Relaxed point defects in TaTe4 (P4/mcc)

Each is one defect in a periodic cell, named by the atoms that it adds and removes. Nearby atoms may have rearranged, and its site needn't be the most stable one. Unless it was free, the lattice is the bulk crystal's, which may come from another functional.

One interstitial He atom (HeTa16Te64), relaxed in r2SCAN with the lattice free:
81
Lattice="0 0 -13.8432 -13.2613 0 6.9216 0 13.2613 -6.9216" pbc="T T T"
Ta -0.002 13.257 -19.039
Te -0.938 8.782 -17.338
Te -2.116 12.363 -17.281
Ta -0.015 6.622 -15.729
Te -0.896 4.516 -13.873
Te -2.116 7.525 -13.876
Te -7.521 11.162 -13.881
Te -11.148 12.363 -13.873
Te -4.515 12.363 -13.876
Te -4.463 5.69 -13.814
Te -5.693 8.782 -13.819
Te -0.938 11.106 -13.819
Ta -6.625 6.634 -12.117
Ta -0.002 6.63 -12.117
Ta -6.629 13.257 -12.117
Ta -0.005 13.254 -12.117
Te -4.463 0.936 -10.421
Te -0.896 2.111 -10.362
Te -7.544 2.157 -10.422
Te -5.681 4.493 -10.412
Te -8.79 5.715 -10.422
Te -2.097 5.738 -10.353
Te -11.125 7.578 -10.412
Te -4.477 7.566 -10.416
Te -0.896 8.744 -10.359
Te -7.569 8.796 -10.421
Te -5.734 11.143 -10.359
Te -12.37 11.162 -10.353
Te -2.153 12.321 -10.416
Te -8.743 12.363 -10.362
Ta -6.616 0.004 -8.808
Ta -6.637 6.643 -8.808
Ta -0.015 0.004 -8.505
Ta -6.637 13.244 -8.505
Te -8.726 0.889 -6.973
Te -12.37 2.094 -6.973
Te -5.735 2.111 -6.951
Te -7.522 4.533 -6.973
Te -11.165 5.737 -6.973
Te -4.534 5.738 -6.96
Te -8.743 7.524 -6.951
Te -12.37 8.725 -6.96
Te -5.734 8.744 -6.954
Te -0.896 11.143 -6.954
Te -2.168 0.936 -6.892
Te -0.949 4.493 -6.901
Te -2.153 7.566 -6.897
Te -7.569 11.091 -6.892
Te -11.125 12.31 -6.901
Te -4.477 12.321 -6.897
He -9.946 3.313 -5.196
Ta -6.629 6.63 -5.196
Ta -0.005 6.634 -5.196
Ta -6.625 13.254 -5.196
Te -0.949 2.134 -3.49
Te -2.168 5.69 -3.499
Te -12.323 11.091 -3.499
Te -5.693 11.106 -3.494
Te -8.766 12.31 -3.49
Te -11.165 0.889 -3.419
Te -4.534 0.889 -3.432
Te -7.522 2.094 -3.419
Te -12.37 4.533 -3.419
Te -5.735 4.516 -3.44
Te -8.726 5.737 -3.419
Te -11.148 7.524 -3.44
Te -4.515 7.525 -3.438
Te -7.521 8.725 -3.432
Ta -13.255 13.244 -1.886
Ta -13.255 6.643 -1.584
Ta -6.616 6.622 -1.584
Te -8.79 0.912 0.03
Te -2.097 0.889 -0.038
Te -5.681 2.134 0.02
Te -12.347 2.157 0.03
Te -7.544 4.469 0.03
Te -11.102 5.715 0.03
Te -8.766 7.578 0.02
Te -12.323 8.796 0.03
Te -11.102 0.912 3.421
Te -12.347 4.469 3.421
